Relaxed surfaces of KSbNi2Ge2Al2O12 (P-1)

Miller indices refer to the conventional cell with roughly a = 5.4 Å, b = 5.4 Å, c = 10.4 Å, alpha = 94.6°, beta = 94.6°, gamma = 120.3°. A slab's termination, or an adsorbate's site, needn't be the most stable one. Unless it was free, the lattice is the bulk crystal's, which may come from another functional.

A (10-1) slab (12 Al, 12 Ge, 6 K, 12 Ni, 72 O and 6 Sb atoms), relaxed in r2SCAN+U:
120
Lattice="5.4242 0 0 1.7147 21.5475 0 0 0 29.0844" pbc="T T F"
O 2.92 2.24 8.125
O 1.065 13.014 8.125
O 1.426 4.6 8.503
O 4.995 15.374 8.503
O 0.308 1.742 8.716
O 3.877 12.516 8.716
Ni 3.141 5.569 8.948
Ni 6.71 16.343 8.949
Al 1.569 2.877 8.98
Al 5.138 13.651 8.98
Ge 4.175 2.131 9.276
O 4.779 6.48 9.287
Ge 2.321 12.905 9.276
O 2.924 17.254 9.287
O 2.549 8.634 9.57
K 5.084 9.596 9.561
O 6.118 19.408 9.57
K 3.229 20.369 9.561
O 4.16 3.93 9.852
O 2.305 14.704 9.852
Sb 5.826 5.152 10.137
Sb 3.971 15.926 10.137
O 3.527 1.193 10.564
O 2.168 5.98 10.649
O 1.672 11.966 10.564
O 5.738 16.753 10.65
O 1.338 3.469 10.803
O 4.908 14.243 10.803
Ge 2.275 7.843 11.02
Ge 5.844 18.617 11.02
Ni 3.119 4.341 11.644
Ni 1.265 15.115 11.644
O 0.687 8.07 11.7
O 4.256 18.844 11.7
O 5.02 5.374 11.978
O 3.166 16.147 11.978
O 0.322 0.511 12.216
Al 4.115 1.083 12.181
O 3.891 11.285 12.216
Al 2.26 11.857 12.181
O 3.393 7.787 12.345
O 1.538 18.561 12.345
Al 4.965 7.125 12.568
Al 3.11 17.899 12.568
O 4.075 2.794 12.814
O 2.22 13.568 12.814
Ni 0.447 3.805 13.043
Ni 4.017 14.579 13.043
O 3.03 0.182 13.182
O 1.176 10.955 13.182
O 2.235 4.611 13.42
O 5.804 15.385 13.42
Ge 1.383 0.497 13.565
Ge 4.953 11.271 13.565
O 1.357 2.239 14.206
O 5.383 7.081 14.249
O 4.926 13.013 14.206
O 3.528 17.855 14.249
Sb 3.104 3.289 14.542
K 2.177 8.676 14.542
Sb 1.249 14.062 14.542
K 5.746 19.449 14.542
O 4.394 10.27 14.835
O 2.539 21.043 14.835
O 4.851 4.338 14.878
O 2.996 15.112 14.878
Ge 4.824 6.08 15.52
Ge 2.97 16.854 15.52
O 3.973 1.966 15.664
O 2.118 12.74 15.664
O 3.177 6.396 15.903
O 6.747 17.17 15.903
Ni 0.336 2.772 16.041
Ni 3.906 13.546 16.041
O 2.133 3.784 16.27
O 5.703 14.557 16.27
Al 4.812 10.226 16.517
Al 2.958 21 16.517
O 0.96 9.564 16.739
O 4.529 20.338 16.739
Al 2.093 5.494 16.903
O 5.886 6.066 16.869
Al 5.663 16.268 16.903
O 4.031 16.84 16.869
O 1.187 1.204 17.106
O 4.757 11.978 17.106
Ni 3.088 2.236 17.441
O 3.666 9.281 17.385
Ni 1.234 13.01 17.441
O 1.812 20.055 17.385
Ge 2.078 9.508 18.064
Ge 5.648 20.282 18.064
O 4.87 3.108 18.281
O 3.015 13.882 18.281
O 4.039 0.598 18.435
O 2.185 11.372 18.435
O 2.681 5.385 18.52
O 6.25 16.159 18.52
Sb 0.382 1.425 18.947
Sb 3.951 12.199 18.947
O 2.048 2.647 19.233
O 5.618 13.421 19.233
K 4.693 7.756 19.523
O 1.804 8.717 19.514
K 2.839 18.529 19.523
O 5.374 19.491 19.514
O 1.429 0.098 19.798
Ge 2.033 4.446 19.809
O 4.998 10.872 19.798
Ge 5.602 15.22 19.809
Ni 3.067 1.008 20.136
Al 4.639 3.7 20.104
Ni 1.212 11.782 20.136
Al 2.784 14.474 20.104
O 0.476 4.835 20.368
O 4.045 15.609 20.368
O 4.782 1.977 20.582
O 2.927 12.751 20.582
O 3.288 4.338 20.959
O 1.433 15.111 20.959

A (100) slab (16 Al, 16 Ge, 8 K, 16 Ni, 96 O and 8 Sb atoms), relaxed in r2SCAN+U with the first 86 atoms held:
160
Lattice="10.4168 0 0 -0.8673 10.8137 0 0 0 34.0863" pbc="T T F"
O 1.862 2.023 12.167
O 1.428 7.43 12.167
K 0.001 4.094 12.412
K -0.433 9.501 12.412
O 8.99 0.757 12.656
O 8.556 6.164 12.656
Ni 5.641 0.005 13.136
Ni 5.207 5.412 13.136
O 6.304 3.683 13.154
O 5.87 9.09 13.154
O 4.46 1.768 13.409
O 4.027 7.175 13.409
Al 2.674 1.602 13.636
Al 2.241 7.009 13.636
O 1.858 5.376 14.059
O 1.424 10.783 14.059
Ge 8.662 1.235 14.273
Ge 8.229 6.642 14.273
O 6.853 1.108 14.542
O 6.419 6.515 14.542
O 9.107 2.873 14.56
O 8.673 8.28 14.56
Sb 5.644 2.78 14.727
Sb 5.21 8.187 14.727
O 2.18 2.687 14.895
O 4.434 4.453 14.913
O 1.747 8.094 14.895
O 4.001 9.86 14.913
Ge 2.625 4.326 15.181
Ge 2.191 9.733 15.181
O 9.429 0.185 15.396
O 8.996 5.592 15.396
Al 8.613 3.959 15.819
Al 8.179 9.365 15.819
O 6.827 3.793 16.046
O 6.393 9.199 16.046
Ni 6.08 0.149 16.319
O 4.983 1.878 16.301
Ni 5.646 5.555 16.319
O 4.55 7.284 16.301
O 2.297 4.803 16.798
O 1.863 10.21 16.798
K 0.87 1.467 17.043
K 0.436 6.874 17.043
O 9.425 3.538 17.288
O 8.992 8.945 17.288
O 7.173 1.057 17.786
Ni 6.076 2.786 17.768
O 6.739 6.464 17.786
Ni 5.642 8.193 17.768
O 4.895 4.549 18.041
O 4.462 9.955 18.041
Al 3.109 4.383 18.267
Al 2.676 9.79 18.267
O 2.726 2.749 18.69
O 2.293 8.156 18.69
Ge 9.097 4.016 18.905
Ge 8.664 9.422 18.905
O 9.975 0.247 19.191
O 7.288 3.888 19.173
O 9.542 5.654 19.191
O 6.854 9.295 19.173
Sb 6.512 0.154 19.359
Sb 6.079 5.561 19.359
O 3.049 0.061 19.527
O 5.303 1.826 19.544
O 2.615 5.468 19.527
O 4.869 7.233 19.544
Ge 3.493 1.699 19.813
Ge 3.06 7.106 19.813
O 9.865 2.965 20.028
O 9.431 8.372 20.028
Al 9.481 1.332 20.451
Al 9.048 6.739 20.451
O 7.696 1.166 20.677
O 7.262 6.573 20.677
O 5.418 4.658 20.932
O 4.985 10.065 20.932
Ni 6.515 2.929 20.95
Ni 6.081 8.336 20.95
O 3.166 2.177 21.43
O 2.732 7.584 21.43
K 1.305 4.248 21.675
K 0.871 9.654 21.675
O 10.294 0.911 21.919
O 9.86 6.318 21.919
K 8.494 1.009 7.374
O 6.97 9.137 7.939
O 7.522 3.462 7.96
Ni 5.651 2.993 8.465
Ni 5.198 8.39 8.453
O 6.225 1.177 8.653
O 4.013 4.393 8.737
O 5.859 6.622 8.687
O 3.545 9.804 8.747
O 1.808 2.657 9.486
O 1.349 8.063 9.503
Ge 7.963 3.921 9.564
Ge 7.478 9.299 9.58
O 8.884 0.093 9.929
Al 2.697 4.073 9.898
Al 2.234 9.476 9.908
Sb 5.43 0.133 10.006
O 8.508 5.487 9.969
Sb 5.023 5.563 9.993
O 6.196 3.896 10.184
O 1.453 5.226 10.236
O 5.725 9.28 10.216
O 0.998 10.649 10.223
O 4.119 1.613 10.418
O 3.68 7.021 10.41
Ge 2.304 1.444 10.586
O 8.719 2.776 10.624
Ge 1.863 6.843 10.584
O 8.261 8.201 10.646
Al 8.285 1.186 11.137
Al 7.856 6.585 11.127
O 3.949 4.432 11.344
O 3.485 9.84 11.359
O 6.482 0.988 11.5
O 6.052 6.395 11.516
Ni 5.254 2.796 11.667
Ni 4.805 8.188 11.682
Ni 6.917 0.153 22.405
Ni 6.468 5.546 22.419
O 5.671 1.947 22.57
O 5.241 7.353 22.586
O 7.774 3.909 22.743
O 7.37 9.315 22.728
Al 3.437 7.156 22.949
Al 3.867 1.756 22.96
O 3.461 0.14 23.44
Ge 9.859 1.498 23.502
O 3.003 5.566 23.463
Ge 9.418 6.898 23.5
O 8.042 1.32 23.677
O 7.603 6.728 23.668
O -0.147 3.116 23.85
O 5.526 4.445 23.902
O -0.56 8.506 23.864
O 5.13 9.875 23.87
Sb 6.699 2.778 24.093
O 3.214 2.854 24.117
Sb 6.293 8.208 24.08
Al 9.025 4.268 24.189
O 2.838 8.248 24.157
Al 8.621 9.679 24.178
Ge 3.759 4.42 24.523
Ge 3.377 9.856 24.507
O 10.373 0.279 24.584
O 9.914 5.684 24.6
O 7.71 3.948 25.349
O 7.31 9.351 25.339
O 5.864 1.719 25.399
O 5.497 7.164 25.434
Ni 6.071 5.348 25.621
Ni 5.657 10.765 25.633
O 4.2 4.879 26.126
O 3.885 10.018 26.148
K 3.228 7.332 26.713

A (1-11) slab (12 Al, 12 Ge, 6 K, 12 Ni, 72 O and 6 Sb atoms), relaxed in r2SCAN+U:
120
Lattice="10.7897 0 0 1.0246 11.307 0 0 0 28.3893" pbc="T T F"
O 8.836 6.771 7.541
O 5.453 5.713 8.08
O 10.193 10.473 8.133
O 4.853 10.309 8.15
Sb 7.275 6.064 8.287
Al 11.62 9.621 8.477
O 2.136 10.686 8.637
Al 6.326 9.659 8.653
O 7.513 10.839 8.818
O 7.675 4.176 8.925
O 0.81 7.997 8.87
O 6.462 7.979 8.918
O 2.395 3.327 9.202
Ni 4.583 6.985 9.34
Ni 9.882 7.201 9.276
K 4.838 2.201 9.393
Ge 3.654 10.419 9.397
Ge 9.095 10.579 9.459
K 0.297 2.009 9.805
O 2.875 6.243 9.783
O 8.164 6.344 10.092
O 3.71 8.801 10.207
Ge 2.748 4.542 10.32
O 9.066 8.928 10.259
O 3.044 0.323 10.536
O 8.564 0.452 10.595
Ge 8.157 4.573 10.586
Ni 1.834 7.7 10.651
Ni 7.229 7.892 10.893
O 4.332 4.195 11.042
O 9.743 4.148 11.058
O 10.711 6.877 11.19
O 5.424 6.88 11.256
O 0.858 9.356 11.617
O 6.18 9.43 11.63
O 1.649 4.609 11.712
O 6.985 4.467 11.823
Al 5.381 5.185 11.939
Al 10.863 5.218 11.912
Sb 4.528 8.512 12.106
Sb 9.978 8.535 12.104
Al 2.655 0.493 12.231
Al 8.069 0.539 12.271
O 1.042 1.116 12.307
O 6.455 1.142 12.319
O 2.861 7.668 12.513
O 8.285 7.735 12.591
O 3.72 10.157 12.986
O 9.15 10.184 12.987
O 3.745 1.523 13.082
O 9.146 1.565 13.141
Ni 1.888 9.194 13.409
Ni 7.277 9.249 13.444
Ge 10.758 1.245 13.64
Ge 5.351 1.259 13.624
O 4.959 5.398 13.608
O 10.386 5.411 13.578
O 5.434 8.241 13.935
O 10.841 8.233 13.944
K 2.707 3.916 14.195
K 8.102 3.916 14.195
O 6.387 10.905 14.446
O 1.005 10.897 14.454
Ge 5.446 6.586 14.75
O 0.454 2.433 14.781
O 5.817 2.42 14.811
Ge 10.853 6.572 14.765
Ni 9.951 9.889 14.945
Ni 4.55 9.944 14.981
O 7.057 6.266 15.248
O 1.668 6.308 15.308
O 2.718 8.981 15.403
O 8.078 8.954 15.402
O 7.918 0.096 15.798
O 2.553 0.163 15.876
O 4.372 6.715 16.082
O 9.749 6.689 16.07
Al 8.134 7.293 16.118
Al 2.758 7.338 16.159
Sb 1.911 10.626 16.284
Sb 7.25 10.603 16.285
Al 5.34 2.613 16.477
Al 10.822 2.646 16.45
O 9.218 3.364 16.566
O 3.765 3.222 16.677
O 11.048 9.708 16.76
O 5.58 9.782 16.772
O 10.779 0.951 17.134
O 5.492 0.955 17.199
O 1.082 3.636 17.347
O 6.461 3.683 17.331
Ni 9.999 11.246 17.497
Ni 3.58 0.131 17.738
Ge 8.046 3.258 17.804
O 7.639 7.38 17.794
O 2.37 7.508 17.854
Ge 2.666 3.289 18.069
O 8.162 10.21 18.131
O 2.728 10.337 18.182
O 8.04 1.487 18.298
O 2.539 1.588 18.606
K 5.117 5.822 18.584
Ge 8.133 8.559 18.93
Ni 0.831 0.846 19.049
K 0.576 5.63 18.996
Ge 2.785 8.719 18.992
Ni 6.321 0.63 19.113
O 3.019 4.504 19.187
O 8.528 3.655 19.464
O 5.628 11.142 19.519
O 10.766 11.159 19.471
O 9.715 8.299 19.571
Al 10.902 9.479 19.737
O 4.302 8.453 19.753
Al 5.608 9.517 19.912
Sb 8.928 1.767 20.102
O 1.585 8.829 20.239
O 10.75 2.118 20.309
O 7.035 8.665 20.256
O 7.368 1.06 20.849

A (-121) slab (20 Al, 20 Ge, 10 K, 20 Ni, 120 O and 10 Sb atoms), relaxed in r2SCAN+U with the first 88 atoms held:
200
Lattice="9.3558 0 0 -2.8751 21.7546 0 0 0 29.4806" pbc="T T F"
Ni 0.896 5.897 12.134
Ni 4.136 16.774 12.134
K 7.024 0.443 12.177
Sb 3.966 5.882 12.177
Ni 7.037 5.866 12.219
K 0.909 11.32 12.177
Ni 0.922 16.743 12.219
Sb -2.149 16.759 12.177
Ge 3.912 2.539 12.907
Al 0.788 2.586 12.925
Ge 7.152 13.416 12.907
Al 4.028 13.463 12.925
O 3.648 9.202 13.128
O 7.483 9.19 13.126
O -2.467 20.079 13.128
O 1.367 20.068 13.126
O 2.349 1.893 13.206
O 5.589 12.771 13.206
O 5.417 6.494 13.293
O -0.698 17.372 13.293
O -0.683 6.599 13.428
O 2.48 6.59 13.381
O 2.557 17.477 13.428
O 5.72 17.467 13.381
O 0.761 4.287 13.536
O 3.924 4.278 13.489
O 4.001 15.164 13.536
O 7.164 15.155 13.489
O 7.179 4.383 13.624
O 1.064 15.26 13.624
O 0.892 8.984 13.711
O 4.132 19.861 13.711
O 5.113 1.687 13.791
O 8.948 1.675 13.79
O -1.002 12.564 13.791
O 2.833 12.553 13.79
Ge -0.672 8.338 14.01
Al 2.452 8.291 13.993
Ge 2.569 19.215 14.01
Al 5.693 19.169 13.993
Ni 5.559 5.011 14.698
Sb 8.63 4.996 14.74
K 5.572 10.434 14.74
Ni -0.556 15.889 14.698
Sb 2.514 15.873 14.74
K -0.543 21.312 14.74
Ni 2.345 4.98 14.783
Ni 5.585 15.858 14.783
Al 5.452 1.7 15.488
Ge 8.576 1.653 15.47
Ge 2.46 12.531 15.47
Al -0.664 12.578 15.488
O -1.044 8.316 15.691
O 2.791 8.305 15.689
O 2.196 19.194 15.691
O 6.031 19.182 15.689
O 7.012 1.008 15.77
O 0.897 11.885 15.77
O 0.725 5.609 15.857
O 7.143 5.704 15.944
O 3.965 16.486 15.857
O 1.028 16.582 15.944
O 3.98 5.713 15.992
O -2.135 16.591 15.992
O 5.424 3.401 16.1
O 8.587 3.392 16.052
O -0.691 14.279 16.1
O 2.472 14.27 16.052
O 2.487 3.497 16.187
O 5.727 14.374 16.187
O 5.555 8.098 16.274
O -0.56 18.975 16.274
O 0.421 0.801 16.355
O 4.256 0.79 16.353
O 3.662 11.678 16.355
O 7.496 11.667 16.353
Al 7.116 7.406 16.556
Ge 3.992 7.452 16.574
Ge -2.123 18.33 16.574
Al 1 18.283 16.556
Ni 0.867 4.126 17.261
Sb 3.938 4.11 17.304
Ni 7.008 4.094 17.346
K 0.88 9.549 17.304
Ni 0.893 14.972 17.346
Ni 4.107 15.003 17.261
Sb 7.178 14.987 17.304
K 4.12 20.426 17.304
O 2.087 4.459 8.019
O 5.328 15.337 8.019
Al 0.566 5.171 8.273
Al 3.807 16.048 8.273
O 0.683 6.873 8.55
O 3.924 17.751 8.55
O 7.286 6.794 8.63
O 1.172 17.671 8.63
O -0.481 3.901 8.685
O 3.915 6.602 8.657
O 2.76 14.778 8.685
O -2.199 17.479 8.657
O 4.573 3.703 8.877
O -1.542 14.58 8.877
Ge 3.422 4.98 8.983
Ge 6.662 15.857 8.983
K 2.322 1.5 9.604
K 5.562 12.377 9.604
Ni 5.645 6.841 9.691
Ni -0.471 17.718 9.691
Sb -0.762 7.49 9.836
Ni 2.371 7.66 9.784
Sb 2.479 18.368 9.836
Ni 5.611 18.536 9.784
O -1.104 9.394 10.141
O 2.136 20.271 10.141
O 2.763 9.601 10.246
O 6.004 20.479 10.246
Al 5.448 3.457 10.361
Ge 8.557 3.621 10.381
Al -0.668 14.334 10.361
Ge 2.442 14.498 10.381
O 7.035 2.818 10.517
O 0.919 13.695 10.517
O 2.694 5.147 10.826
O 5.935 16.024 10.826
O 5.455 5.139 11.011
O 8.649 5.284 11.028
O 0.787 7.519 11.037
O 4.07 7.489 11.027
O -0.66 16.016 11.011
O 2.534 16.161 11.028
O -2.045 18.367 11.027
O 4.027 18.397 11.037
O 6.962 7.445 11.094
O 0.847 18.323 11.094
O 4.332 2.443 11.244
O 0.405 2.65 11.204
O 5.534 10.014 11.156
O 7.572 13.32 11.244
O 3.645 13.527 11.204
O -0.582 20.891 11.156
Al 7.048 9.193 11.441
Ge 3.968 9.282 11.424
Al 0.932 20.071 11.441
Ge -2.147 20.159 11.424
Al 0.856 0.798 18.04
Al 4.097 11.675 18.04
Ge 3.936 0.71 18.057
Ge 7.176 11.587 18.057
O 3.572 7.549 18.236
O 6.812 18.426 18.236
O 7.499 7.342 18.277
O 5.611 10.855 18.324
O 1.384 18.219 18.277
O -0.505 21.732 18.324
O 0.942 2.546 18.386
O 7.117 2.472 18.443
O 1.002 13.35 18.444
O 4.182 13.424 18.386
O 3.834 2.502 18.453
O 8.61 4.708 18.452
O 2.449 4.853 18.47
O 7.074 13.38 18.454
O 2.495 15.585 18.453
O 5.689 15.73 18.47
O 5.21 4.845 18.655
O -0.906 15.722 18.655
O 0.87 7.174 18.963
O 4.11 18.051 18.963
Ge -0.653 6.37 19.1
Al 2.457 6.535 19.12
Ge 2.587 17.248 19.1
Al 5.697 17.412 19.12
O 5.141 0.39 19.235
O -0.975 11.267 19.235
O 9.008 0.597 19.34
O 2.892 11.475 19.34
Sb 8.666 2.501 19.645
Sb 2.55 13.379 19.645
Ni 5.533 2.332 19.697
Ni -0.582 13.209 19.697
Ni 2.259 3.151 19.789
Ni 5.5 14.028 19.789
K 5.582 8.492 19.876
K -0.533 19.368 19.877
Ge 4.482 5.012 20.498
Ge -1.633 15.889 20.498
O 3.331 6.289 20.603
O 6.571 17.166 20.603
O 3.988 3.39 20.824
O 8.385 6.091 20.795
O 7.229 14.267 20.824
O 2.269 16.968 20.795
O 7.22 3.118 20.931
O 0.617 3.197 20.85
O 1.105 13.996 20.931
O 3.858 14.075 20.85
Al 7.337 4.821 21.207
Al 1.222 15.698 21.207
O 5.816 5.532 21.462
O -0.299 16.41 21.462

A (1-20) slab (16 Al, 16 Ge, 8 K, 16 Ni, 96 O and 8 Sb atoms), relaxed in r2SCAN+U with the first 54 atoms held:
160
Lattice="10.4168 0 0 2.6078 18.5289 0 0 0 26.3722" pbc="T T F"
O 2.18 4.843 11.739
O 2.726 8.639 11.738
O 3.484 14.108 11.739
O 4.03 17.903 11.738
Sb 5.644 4.677 11.835
Ni 6.076 7.717 11.789
Sb 6.947 13.942 11.835
Ni 7.38 16.982 11.789
O 8.561 0.715 11.932
Ni 5.211 1.637 11.88
O 9.107 4.511 11.93
O 9.865 9.98 11.932
Ni 6.515 10.901 11.88
O 10.411 13.775 11.93
O 9.425 7.25 12.549
O 10.729 16.514 12.549
O 6.304 3.119 12.764
O 6.827 6.012 12.825
O 7.608 12.384 12.764
O 8.131 15.276 12.825
O 7.288 9.141 12.869
O 8.592 18.405 12.869
Al 8.613 5.788 12.994
Ge 9.097 8.875 13
Al 9.917 15.053 12.994
Ge 10.401 18.139 13
K 10.418 2.383 13.186
K 11.721 11.648 13.186
Ge 2.625 5.157 13.372
Al 3.109 8.243 13.378
Ge 3.929 14.421 13.372
Al 4.413 17.508 13.378
O 4.434 4.89 13.504
O 4.895 8.019 13.547
O 5.738 14.155 13.504
O 6.199 17.284 13.547
O 4.114 1.648 13.609
O 5.418 10.912 13.609
O 2.297 6.782 13.823
O 3.601 16.046 13.823
O 1.312 0.256 14.442
O 1.858 4.052 14.441
O 2.615 9.52 14.442
O 3.162 13.316 14.441
Sb 4.775 0.09 14.538
Ni 5.207 3.13 14.493
Sb 6.079 9.354 14.538
Ni 6.511 12.394 14.493
O 8.996 5.393 14.635
Ni 5.646 6.314 14.583
O 9.542 9.188 14.633
O 10.3 14.657 14.635
Ni 6.95 15.579 14.583
O 10.846 18.453 14.633
K 0.814 2.533 8.139
O 3.468 6.779 8.122
O 6.099 7.88 8.113
O 7.432 17.192 8.08
O 5.189 1.381 8.154
O 5.459 4.705 8.224
O 6.474 10.63 8.168
O 6.773 14.025 8.248
O 4.785 16.131 8.215
Al 4.404 8.196 8.265
Al 5.753 17.514 8.305
O 2.148 0.227 8.945
Ge 4.041 5.379 8.948
O 7.932 0.013 8.989
O 8.901 5.424 9.04
O 9.19 9.222 9.037
O 3.437 9.379 8.992
Ge 5.349 14.684 8.977
O 2.678 4.301 9.116
Ni 6.929 6.086 9.081
O 3.978 13.662 9.143
O 10.185 14.746 9.095
Ni 8.248 15.339 9.105
Sb 8.583 18.473 9.141
Ni 5.73 2.954 9.183
Sb 7.231 9.205 9.18
Ni 7.022 12.227 9.182
O 9.122 2.602 9.822
O 10.402 11.863 9.845
K 10.828 7.156 10.127
K 12.248 16.172 10.174
Al 8.203 1.196 10.305
Ge 8.7 4.241 10.27
O 6.881 4.388 10.31
O 7.363 7.612 10.33
Al 9.502 10.465 10.29
Ge 10.017 13.49 10.258
O 8.184 13.65 10.321
O 8.679 16.924 10.322
O 6.45 1.507 10.386
O 7.746 10.775 10.393
O 4.777 6.037 10.647
Ge 2.339 0.448 10.704
Al 2.712 3.57 10.714
Ge 3.65 9.71 10.696
Al 3.985 12.831 10.673
O 6.116 15.353 10.692
O 4.078 0.135 10.87
O 1.823 2.101 10.896
O 4.465 3.31 10.877
O 5.41 9.392 10.881
O 5.763 12.593 10.873
O 3.192 11.344 11.017
O 8.53 2.688 15.355
O 5.959 1.438 15.499
O 6.312 4.64 15.492
O 7.257 10.722 15.495
O 9.9 11.931 15.476
O 7.644 13.896 15.502
Al 7.737 1.201 15.699
Ge 8.073 4.321 15.676
O 6.945 7.994 15.725
Al 9.01 10.462 15.658
Ge 9.383 13.583 15.668
O 8.214 17.207 15.68
O 3.977 3.256 15.979
O 4.359 6.419 16.043
O 5.272 12.524 15.986
O 3.538 0.381 16.051
Ge 1.705 0.541 16.114
Al 2.22 3.567 16.082
O 4.841 9.643 16.062
Ge 3.023 9.79 16.102
Al 3.52 12.836 16.067
O 5.651 15.636 16.05
K 11.311 6.876 16.245
K 12.499 16.389 16.199
O 1.32 2.168 16.527
O 2.6 11.43 16.551
O 7.744 0.369 17.23
Ni 4.7 1.804 17.19
Sb 4.491 4.826 17.192
Ni 5.992 11.077 17.189
Sb 5.747 14.088 17.231
O 2.533 4.809 17.335
Ni 4.793 7.946 17.291
O 2.821 8.608 17.333
O 9.045 9.731 17.256
Ni 6.082 17.221 17.268
O 4.145 17.815 17.278
O 8.285 4.653 17.38
Ge 7.682 8.652 17.424
O 9.574 13.805 17.427
O 3.791 14.018 17.383
Ge 8.981 17.876 17.395
O 4.949 0.007 18.124
Al 7.318 5.835 18.107
O 6.263 9.326 18.149
Al 8.577 15.046 18.067
O 5.248 3.401 18.204
K 10.909 11.499 18.233
O 6.533 12.65 18.218
O 9.545 16.429 18.157
O 5.623 6.152 18.259
O 8.254 7.252 18.25
O 6.898 15.368 18.292

A (011) slab (12 Al, 12 Ge, 6 K, 12 Ni, 72 O and 6 Sb atoms), relaxed in r2SCAN+U:
120
Lattice="10.8391 0 0 1.9027 11.9727 0 0 0 27.0858" pbc="T T F"
O 2.522 4.173 8.016
O 7.941 4.174 8.016
O 1.315 7.319 7.988
O 6.735 7.319 7.988
Al 4.018 4.821 8.39
Al 9.438 4.821 8.39
Ni 5.095 8.103 8.544
Ni 10.515 8.103 8.544
O 5.28 3.745 8.572
O 10.699 3.745 8.572
O 2.815 11.91 8.716
O 8.234 11.91 8.716
O 4.038 6.429 8.974
O 9.458 6.429 8.974
O 3.398 8.981 8.992
O 8.818 8.981 8.992
K 4.025 1.086 9.271
K 9.444 1.086 9.271
Ge 1.391 4.028 9.326
Ge 6.81 4.028 9.326
Sb 2.303 7.433 9.615
Sb 7.723 7.433 9.615
Ge 3.263 10.697 9.771
Ge 8.683 10.697 9.771
O 1.392 5.568 10.282
O 6.812 5.568 10.282
O 5.979 8.181 10.345
O 11.398 8.181 10.345
O 1.888 2.774 10.369
O 7.308 2.774 10.369
O 4.89 10.836 10.416
O 10.309 10.836 10.416
Ni 4.971 6.478 11.004
Ni 10.391 6.478 11.004
O 2.193 10.311 11.113
O 7.612 10.311 11.113
Al 5.977 9.779 11.224
Al 11.396 9.779 11.224
O 3.143 7.273 11.349
O 8.562 7.273 11.349
O 4.185 4.779 11.78
O 9.604 4.779 11.78
O 5.134 1.737 11.921
O 10.554 1.737 11.921
Al 1.325 2.378 11.961
Al 6.744 2.378 11.961
Ni 2.357 5.621 12.204
Ni 7.777 5.621 12.204
O 2.414 1.272 12.712
O 7.833 1.272 12.712
O 5.484 9.377 12.84
O 10.903 9.377 12.84
O 1.31 3.909 12.947
O 6.73 3.909 12.947
O 5.92 6.515 12.88
O 11.339 6.515 12.88
Ge 4.036 1.491 13.225
Ge 9.455 1.491 13.225
Sb 5.001 4.787 13.543
Sb 10.421 4.787 13.543
K 3.243 10.773 13.543
K 8.662 10.773 13.543
Ge 5.967 8.082 13.861
Ge 11.386 8.082 13.861
O 3.273 5.664 14.139
O 8.692 5.664 14.139
O 4.519 0.197 14.245
O 9.939 0.197 14.245
O 4.083 3.058 14.206
O 9.503 3.058 14.206
O 2.169 8.302 14.374
O 7.589 8.302 14.374
Ni 2.226 3.952 14.882
Ni 7.645 3.952 14.882
Al 3.258 7.195 15.125
Al 8.678 7.195 15.125
O 4.868 7.837 15.165
O 10.288 7.837 15.165
O 5.818 4.794 15.305
O 11.238 4.795 15.305
O 1.44 2.3 15.737
O 6.86 2.3 15.737
Al 5.929 11.767 15.862
Al 11.348 11.767 15.862
O 4.293 11.235 15.973
O 9.713 11.235 15.973
Ni 5.032 3.095 16.082
Ni 10.451 3.095 16.082
O 4.024 1.393 16.74
O 9.444 1.393 16.74
O 2.695 6.799 16.717
O 8.114 6.799 16.717
O 7.016 10.71 16.67
O 12.435 10.71 16.67
O 3.191 4.005 16.804
O 8.611 4.005 16.804
Ge 3.223 10.849 17.315
Ge 8.642 10.849 17.315
Sb 2.28 2.141 17.471
Sb 7.7 2.141 17.471
Ge 3.193 5.545 17.76
Ge 8.612 5.545 17.76
K 5.978 8.487 17.815
K 11.398 8.487 17.815
O 1.185 0.592 18.094
O 6.604 0.592 18.094
O 0.545 3.144 18.112
O 5.965 3.144 18.112
O 3.671 9.636 18.37
O 9.091 9.636 18.37
Ni 4.908 1.47 18.542
Ni 10.327 1.47 18.542
O 4.723 5.829 18.513
O 10.143 5.829 18.513
Al 5.984 4.752 18.696
Al 11.404 4.752 18.696
O 3.268 2.255 19.097
O 8.687 2.255 19.097
O 2.061 5.4 19.07
O 7.481 5.4 19.07
